Relaxed structures from a DFT study of interstitial Mg at the 30° Shockley partial in Si (Fd-3m)

They can include metastable forms and reference structures, such as a clean host or a free molecule. Learned potentials proposed many of the starting structures, and made any amorphous part.

The defect in the perfect supercell (MgSi576), relaxed in r2SCAN:
577
Lattice="20.0042 -18.8602 0 20.0042 18.8602 0 0 0 15.3993" pbc="T T T"
Si 20.002 -16.502 -0.001
Si 22.224 -15.718 0.002
Si 15.557 -13.356 -0.001
Si 22.22 -13.361 0.004
Si 17.78 -12.572 0
Si 24.442 -12.576 0.006
Si 17.778 -10.215 0.002
Si 24.424 -10.219 0.011
Si 13.335 -9.429 -0.001
Si 19.999 -9.43 0.004
Si 26.636 -9.422 0.032
Si 13.336 -7.072 0
Si 20.001 -7.073 0.003
Si 26.656 -7.066 0.005
Si 8.892 -6.286 -0.002
Si 15.558 -6.287 0.002
Si 22.221 -6.286 0.004
Si 28.875 -6.274 0.02
Si 8.891 -3.929 0
Si 15.559 -3.93 0.002
Si 22.224 -3.929 0.002
Si 35.565 -3.919 0
Si 11.114 -3.143 0.001
Si 17.782 -3.145 0.002
Si 24.444 -3.14 0.002
Si 31.1 -3.117 0.019
Si 4.444 -0.786 -0.001
Si 11.114 -0.786 0.002
Si 17.784 -0.788 0.002
Si 24.447 -0.784 -0.001
Si 31.112 -0.763 0.001
Si 6.668 -0.001 0.001
Si 13.338 -0.003 0.003
Si 20.005 -0.002 0.001
Si 33.339 0.008 -0.001
Si 6.665 2.356 0.004
Si 13.34 2.354 0.005
Si 20.008 2.355 0.001
Si 8.889 3.137 0.004
Si 15.563 3.134 0.003
Si 22.229 3.143 -0.001
Si 8.883 5.496 0.011
Si 15.572 5.49 0.004
Si 11.112 6.26 0.006
Si 17.791 6.28 0
Si 11.091 8.615 0.04
Si 17.795 8.636 -0.001
Si 13.355 11.818 0.032
Si 13.404 9.383 0.119
Si 18.891 -15.716 1.924
Si 18.889 -13.358 1.926
Si 25.554 -13.361 1.931
Si 14.446 -12.571 1.924
Si 21.11 -12.573 1.929
Si 14.445 -10.214 1.925
Si 21.103 -10.216 1.932
Si 27.771 -10.221 1.937
Si 10.002 -9.428 1.922
Si 16.667 -9.429 1.927
Si 23.323 -9.429 1.936
Si 10.002 -7.071 1.924
Si 16.668 -7.072 1.927
Si 23.33 -7.072 1.93
Si 30 -7.069 1.932
Si 12.224 -6.286 1.925
Si 18.89 -6.287 1.928
Si 25.552 -6.283 1.933
Si 32.217 -6.276 1.943
Si 5.557 -3.929 1.923
Si 12.225 -3.929 1.926
Si 18.892 -3.931 1.927
Si 25.555 -3.926 1.926
Si 32.23 -3.918 1.925
Si 7.78 -3.143 1.925
Si 14.448 -3.145 1.927
Si 21.114 -3.144 1.927
Si 27.777 -3.138 1.928
Si 34.452 -3.138 1.924
Si 1.111 -0.785 1.923
Si 7.779 -0.786 1.926
Si 14.449 -0.788 1.928
Si 21.116 -0.787 1.926
Si 27.78 -0.78 1.923
Si 34.451 -0.779 1.922
Si 3.333 0 1.924
Si 10.002 -0.002 1.927
Si 16.672 -0.005 1.927
Si 23.338 0.001 1.925
Si 30 0.012 1.927
Si 36.674 0.003 1.923
Si 3.331 2.358 1.926
Si 10.002 2.355 1.93
Si 16.676 2.351 1.928
Si 23.34 2.358 1.924
Si 30.003 2.368 1.923
Si 36.672 2.36 1.923
Si 5.554 3.142 1.929
Si 12.227 3.135 1.93
Si 18.897 3.139 1.926
Si 25.561 3.145 1.923
Si 32.227 3.149 1.923
Si 12.226 5.491 1.937
Si 18.9 5.496 1.926
Si 25.563 5.503 1.922
Si 32.228 5.506 1.923
Si 14.458 6.246 1.938
Si 7.774 6.283 1.934
Si 21.121 6.285 1.923
Si 27.784 6.29 1.921
Si 21.123 8.642 1.922
Si 27.785 8.647 1.921
Si 16.709 9.432 1.931
Si 23.343 9.431 1.921
Si 16.678 11.788 1.929
Si 23.341 11.788 1.921
Si 18.9 12.574 1.921
Si 25.562 12.575 1.921
Si 18.895 14.932 1.922
Si 21.117 15.718 1.921
Si 29.989 -9.425 1.95
Si 14.514 8.593 2.022
Si 20.002 -16.502 3.849
Si 15.556 -13.357 3.849
Si 11.112 -10.213 3.848
Si 13.334 -9.429 3.849
Si 8.892 -6.286 3.848
Si 8.891 -3.929 3.849
Si 28.891 -3.925 3.849
Si 35.565 -3.926 3.847
Si 4.447 -3.143 3.848
Si 31.112 -3.137 3.85
Si 4.445 -0.786 3.849
Si 24.448 -0.784 3.85
Si 31.116 -0.779 3.846
Si 37.785 -0.783 3.847
Si 0 0.001 3.848
Si 26.669 0.003 3.849
Si 33.339 0.005 3.847
Si 26.672 2.361 3.847
Si 33.339 2.362 3.847
Si 22.229 3.143 3.849
Si 28.893 3.15 3.848
Si 35.561 3.146 3.848
Si 22.231 5.5 3.847
Si 28.894 5.506 3.847
Si 24.453 6.288 3.846
Si 31.117 6.29 3.847
Si 24.455 8.645 3.844
Si 20.019 9.43 3.849
Si 26.676 9.432 3.845
Si 20.009 11.788 3.847
Si 26.673 11.789 3.846
Si 15.563 12.578 3.848
Si 22.231 12.574 3.846
Si 22.228 14.931 3.846
Si 17.784 15.719 3.846
Si 22.225 -15.717 3.851
Si 22.223 -13.359 3.852
Si 17.779 -12.572 3.851
Si 24.445 -12.574 3.855
Si 17.776 -10.215 3.853
Si 24.442 -10.217 3.856
Si 19.996 -9.43 3.855
Si 26.663 -9.428 3.859
Si 13.335 -7.072 3.85
Si 20 -7.073 3.853
Si 26.666 -7.072 3.853
Si 15.557 -6.287 3.852
Si 22.221 -6.286 3.854
Si 28.886 -6.282 3.856
Si 15.559 -3.93 3.852
Si 22.224 -3.929 3.852
Si 11.114 -3.144 3.851
Si 17.782 -3.147 3.852
Si 24.445 -3.141 3.852
Si 11.114 -0.787 3.852
Si 17.784 -0.79 3.851
Si 6.668 -0.001 3.851
Si 13.338 -0.004 3.853
Si 20.005 -0.002 3.851
Si 6.667 2.357 3.853
Si 13.339 2.352 3.855
Si 20.008 2.355 3.85
Si 8.89 3.14 3.854
Si 15.565 3.128 3.857
Si 8.888 5.498 3.856
Si 15.571 5.482 3.863
Si 11.111 6.281 3.856
Si 17.789 6.281 3.852
Si 11.112 8.637 3.859
Si 17.801 8.639 3.857
Si 13.329 9.434 3.874
Si 13.342 11.791 3.853
Si 18.891 -15.715 5.774
Si 18.89 -13.358 5.775
Si 25.558 -13.36 5.778
Si 14.445 -12.571 5.773
Si 21.112 -12.573 5.777
Si 14.443 -10.214 5.775
Si 21.11 -10.216 5.778
Si 27.779 -10.218 5.78
Si 10.002 -9.428 5.772
Si 16.665 -9.429 5.776
Si 23.332 -9.43 5.779
Si 30.002 -9.428 5.778
Si 10.002 -7.071 5.774
Si 16.667 -7.072 5.777
Si 23.334 -7.073 5.778
Si 30.007 -7.072 5.775
Si 12.224 -6.286 5.775
Si 18.89 -6.287 5.778
Si 25.556 -6.285 5.778
Si 32.226 -6.282 5.773
Si 5.558 -3.928 5.773
Si 12.225 -3.929 5.776
Si 18.892 -3.931 5.777
Si 25.558 -3.928 5.776
Si 32.23 -3.924 5.771
Si 7.78 -3.143 5.774
Si 14.447 -3.145 5.777
Si 21.114 -3.144 5.777
Si 27.779 -3.14 5.774
Si 34.452 -3.138 5.77
Si 1.111 -0.785 5.772
Si 7.779 -0.786 5.775
Si 14.449 -0.789 5.777
Si 21.116 -0.787 5.776
Si 27.782 -0.782 5.772
Si 34.451 -0.781 5.771
Si 3.334 0.001 5.774
Si 10.003 -0.001 5.777
Si 16.674 -0.009 5.777
Si 23.337 0.001 5.775
Si 30.003 0.005 5.771
Si 36.674 0.003 5.771
Si 16.68 2.344 5.777
Si 3.332 2.358 5.776
Si 10.003 2.356 5.778
Si 23.34 2.358 5.773
Si 30.005 2.363 5.771
Si 36.673 2.361 5.772
Si 5.555 3.143 5.777
Si 12.226 3.138 5.778
Si 18.899 3.138 5.775
Si 25.561 3.146 5.772
Si 32.227 3.147 5.771
Si 12.229 5.494 5.778
Si 18.903 5.495 5.774
Si 25.563 5.503 5.771
Si 32.227 5.505 5.772
Si 7.776 6.285 5.779
Si 14.451 6.278 5.777
Si 21.123 6.285 5.772
Si 27.783 6.292 5.771
Si 14.462 8.635 5.774
Si 21.132 8.641 5.77
Si 27.785 8.648 5.771
Si 16.68 9.431 5.772
Si 23.349 9.431 5.77
Si 16.679 11.787 5.771
Si 23.343 11.788 5.77
Si 18.899 12.575 5.77
Si 25.563 12.575 5.772
Si 18.895 14.933 5.77
Si 21.117 15.718 5.771
Si 20.003 -16.501 7.698
Si 22.225 -15.716 7.7
Si 15.556 -13.357 7.698
Si 22.224 -13.359 7.702
Si 17.779 -12.573 7.699
Si 24.446 -12.574 7.702
Si 11.112 -10.213 7.698
Si 17.776 -10.215 7.7
Si 24.444 -10.217 7.703
Si 13.334 -9.429 7.699
Si 19.998 -9.43 7.701
Si 26.665 -9.428 7.702
Si 13.335 -7.072 7.7
Si 20.002 -7.073 7.702
Si 26.668 -7.071 7.702
Si 8.892 -6.286 7.699
Si 15.557 -6.287 7.702
Si 22.223 -6.286 7.702
Si 28.888 -6.281 7.695
Si 8.891 -3.929 7.699
Si 15.559 -3.93 7.702
Si 22.224 -3.929 7.701
Si 28.892 -3.924 7.697
Si 35.566 -3.924 7.693
Si 4.447 -3.142 7.697
Si 11.114 -3.144 7.701
Si 17.782 -3.147 7.703
Si 24.446 -3.141 7.7
Si 31.113 -3.136 7.692
Si 4.445 -0.785 7.699
Si 11.115 -0.787 7.701
Si 17.784 -0.79 7.703
Si 24.448 -0.784 7.699
Si 31.116 -0.778 7.693
Si 37.786 -0.783 7.695
Si 0 0.002 7.697
Si 6.668 0 7.7
Si 13.338 -0.004 7.702
Si 20.005 -0.002 7.701
Si 26.669 0.004 7.696
Si 33.339 0.005 7.694
Si 6.667 2.357 7.701
Si 13.34 2.354 7.702
Si 20.008 2.355 7.7
Si 26.672 2.361 7.696
Si 33.339 2.362 7.696
Si 8.89 3.141 7.702
Si 15.565 3.13 7.699
Si 22.229 3.143 7.699
Si 35.562 3.146 7.697
Si 28.892 3.151 7.694
Si 8.889 5.498 7.702
Si 15.572 5.485 7.691
Si 22.232 5.5 7.697
Si 28.894 5.507 7.695
Si 11.112 6.282 7.701
Si 17.791 6.282 7.697
Si 24.453 6.288 7.696
Si 31.116 6.29 7.696
Si 11.115 8.637 7.697
Si 17.805 8.64 7.684
Si 24.455 8.645 7.696
Si 13.331 9.437 7.676
Si 20.023 9.43 7.691
Si 26.676 9.432 7.697
Si 13.345 11.793 7.691
Si 20.011 11.787 7.693
Si 26.674 11.789 7.697
Si 15.565 12.579 7.692
Si 22.233 12.575 7.695
Si 22.229 14.932 7.695
Si 17.785 15.72 7.694
Si 14.521 8.601 9.527
Si 18.891 -15.715 9.623
Si 18.89 -13.358 9.624
Si 25.555 -13.361 9.627
Si 14.446 -12.571 9.623
Si 21.112 -12.573 9.626
Si 14.445 -10.214 9.624
Si 21.106 -10.216 9.625
Si 27.775 -10.22 9.626
Si 10.002 -9.428 9.623
Si 16.667 -9.429 9.626
Si 23.327 -9.429 9.623
Si 29.993 -9.424 9.608
Si 10.002 -7.071 9.624
Si 16.669 -7.072 9.626
Si 23.332 -7.072 9.627
Si 30.002 -7.068 9.618
Si 12.224 -6.286 9.625
Si 18.891 -6.288 9.627
Si 25.555 -6.284 9.623
Si 32.219 -6.273 9.601
Si 5.558 -3.928 9.622
Si 12.225 -3.929 9.626
Si 18.892 -3.931 9.627
Si 25.556 -3.926 9.625
Si 32.231 -3.916 9.614
Si 7.78 -3.143 9.624
Si 14.448 -3.145 9.627
Si 21.114 -3.144 9.626
Si 27.778 -3.137 9.618
Si 34.454 -3.136 9.615
Si 1.111 -0.784 9.621
Si 7.779 -0.786 9.625
Si 14.45 -0.788 9.627
Si 21.116 -0.787 9.626
Si 27.781 -0.779 9.621
Si 34.451 -0.778 9.618
Si 3.334 0.001 9.623
Si 10.003 -0.001 9.626
Si 16.673 -0.004 9.627
Si 23.338 0.001 9.624
Si 30 0.014 9.613
Si 36.674 0.004 9.62
Si 3.332 2.358 9.625
Si 10.002 2.356 9.627
Si 16.676 2.352 9.626
Si 23.34 2.358 9.623
Si 30.003 2.369 9.617
Si 36.673 2.361 9.622
Si 5.555 3.142 9.626
Si 12.227 3.137 9.627
Si 18.898 3.14 9.625
Si 25.562 3.145 9.621
Si 32.227 3.149 9.62
Si 12.228 5.494 9.62
Si 18.902 5.496 9.621
Si 25.563 5.502 9.621
Si 32.228 5.505 9.621
Si 7.776 6.284 9.625
Si 14.459 6.251 9.618
Si 21.122 6.285 9.622
Si 27.784 6.29 9.621
Si 21.125 8.642 9.619
Si 27.785 8.646 9.622
Si 16.716 9.435 9.61
Si 23.345 9.431 9.62
Si 16.683 11.791 9.61
Si 23.342 11.788 9.62
Si 18.904 12.576 9.618
Si 25.563 12.575 9.622
Si 18.897 14.934 9.618
Si 21.119 15.719 9.62
Si 13.405 9.382 11.431
Si 20.002 -16.502 11.548
Si 22.225 -15.718 11.549
Si 15.557 -13.356 11.548
Si 17.78 -12.572 11.549
Si 11.113 -10.214 11.548
Si 24.427 -10.219 11.549
Si 13.335 -9.429 11.549
Si 26.641 -9.422 11.532
Si 13.336 -7.072 11.55
Si 8.892 -6.286 11.548
Si 28.877 -6.273 11.53
Si 8.891 -3.928 11.549
Si 28.884 -3.915 11.547
Si 35.566 -3.919 11.538
Si 4.447 -3.143 11.547
Si 24.445 -3.14 11.55
Si 31.099 -3.112 11.519
Si 4.445 -0.786 11.549
Si 24.448 -0.783 11.549
Si 31.111 -0.76 11.539
Si 37.785 -0.782 11.544
Si 0 0.001 11.546
Si 26.669 0.005 11.546
Si 33.34 0.009 11.542
Si 20.008 2.355 11.549
Si 26.672 2.361 11.546
Si 33.339 2.366 11.545
Si 22.229 3.143 11.548
Si 28.893 3.149 11.545
Si 35.562 3.148 11.546
Si 8.883 5.497 11.55
Si 15.572 5.493 11.55
Si 22.231 5.5 11.547
Si 28.894 5.505 11.546
Si 17.791 6.282 11.548
Si 24.452 6.288 11.546
Si 31.117 6.289 11.547
Si 11.095 8.618 11.518
Si 17.798 8.637 11.543
Si 24.453 8.645 11.545
Si 20.017 9.431 11.545
Si 26.675 9.432 11.546
Si 13.358 11.819 11.511
Si 20.01 11.787 11.543
Si 26.674 11.789 11.547
Si 15.585 12.584 11.541
Si 22.232 12.574 11.545
Si 22.228 14.932 11.546
Si 17.787 15.72 11.543
Si 22.221 -13.36 11.55
Si 24.443 -12.576 11.551
Si 17.778 -10.215 11.55
Si 20 -9.43 11.552
Si 20.001 -7.073 11.552
Si 26.659 -7.067 11.553
Si 15.558 -6.287 11.551
Si 22.222 -6.285 11.552
Si 15.559 -3.93 11.552
Si 22.224 -3.929 11.552
Si 11.114 -3.144 11.551
Si 17.782 -3.146 11.552
Si 11.115 -0.786 11.552
Si 17.784 -0.789 11.552
Si 6.668 -0.001 11.55
Si 13.338 -0.003 11.552
Si 20.005 -0.002 11.551
Si 6.666 2.357 11.551
Si 13.34 2.355 11.552
Si 8.89 3.139 11.553
Si 15.563 3.135 11.552
Si 11.113 6.262 11.551
Si 18.893 -15.713 13.474
Si 18.89 -13.357 13.475
Si 25.543 -13.369 13.479
Si 14.446 -12.571 13.473
Si 21.113 -12.572 13.476
Si 27.656 -10.254 13.485
Si 14.446 -10.214 13.474
Si 21.108 -10.215 13.478
Si 29.868 -9.48 13.476
Si 10.002 -9.428 13.472
Si 16.668 -9.429 13.475
Si 23.329 -9.428 13.479
Si 10.003 -7.071 13.473
Si 16.668 -7.072 13.476
Si 23.33 -7.071 13.478
Si 29.963 -7.041 13.474
Si 12.225 -6.286 13.475
Si 18.891 -6.287 13.477
Si 25.552 -6.282 13.478
Si 32.23 -6.138 13.473
Si 5.557 -3.929 13.473
Si 12.225 -3.929 13.475
Si 18.892 -3.93 13.477
Si 25.555 -3.925 13.475
Si 32.224 -3.796 13.466
Si 7.78 -3.143 13.474
Si 14.448 -3.144 13.476
Si 21.114 -3.144 13.476
Si 27.775 -3.136 13.473
Si 34.477 -3.118 13.468
Si 1.109 -0.786 13.472
Si 7.779 -0.786 13.475
Si 14.449 -0.787 13.477
Si 21.116 -0.786 13.475
Si 27.78 -0.778 13.471
Si 34.455 -0.764 13.47
Si 3.332 -0.002 13.473
Si 10.002 -0.002 13.477
Si 16.673 -0.004 13.476
Si 23.338 0.001 13.474
Si 30.001 0.009 13.47
Si 36.68 0.009 13.47
Si 3.327 2.354 13.475
Si 10.001 2.356 13.478
Si 16.676 2.352 13.476
Si 23.34 2.358 13.473
Si 30.004 2.366 13.471
Si 36.675 2.366 13.472
Si 5.551 3.135 13.477
Si 12.227 3.133 13.478
Si 18.898 3.139 13.475
Si 25.561 3.146 13.472
Si 32.227 3.147 13.471
Si 12.227 5.49 13.478
Si 18.901 5.496 13.473
Si 25.562 5.503 13.471
Si 32.228 5.505 13.472
Si 7.765 6.256 13.48
Si 14.454 6.257 13.477
Si 21.122 6.285 13.472
Si 27.784 6.29 13.471
Si 14.494 8.613 13.474
Si 21.123 8.642 13.47
Si 27.785 8.647 13.471
Si 16.702 9.434 13.471
Si 23.344 9.43 13.47
Mg 12.225 10.218 13.474
Si 16.681 11.79 13.47
Si 23.341 11.788 13.47
Si 18.903 12.576 13.469
Si 25.563 12.575 13.472
Si 18.894 14.933 13.469
Si 21.117 15.717 13.471
Si 11.113 -10.213 15.397
Si 28.884 -3.918 15.398
Si 4.446 -3.144 15.397
Si 37.785 -0.782 15.397
Si 0 0.001 15.397
Si 26.669 0.005 15.397
Si 26.672 2.361 15.396
Si 33.339 2.365 15.397
Si 28.893 3.149 15.396
Si 35.563 3.147 15.397
Si 22.231 5.5 15.397
Si 28.894 5.505 15.396
Si 24.452 6.288 15.396
Si 31.117 6.29 15.396
Si 24.453 8.645 15.395
Si 20.014 9.43 15.395
Si 26.675 9.432 15.396
Si 20.008 11.786 15.396
Si 26.674 11.789 15.396
Si 15.582 12.583 15.397
Si 22.231 12.574 15.395
Si 22.228 14.931 15.396
Si 17.786 15.72 15.395
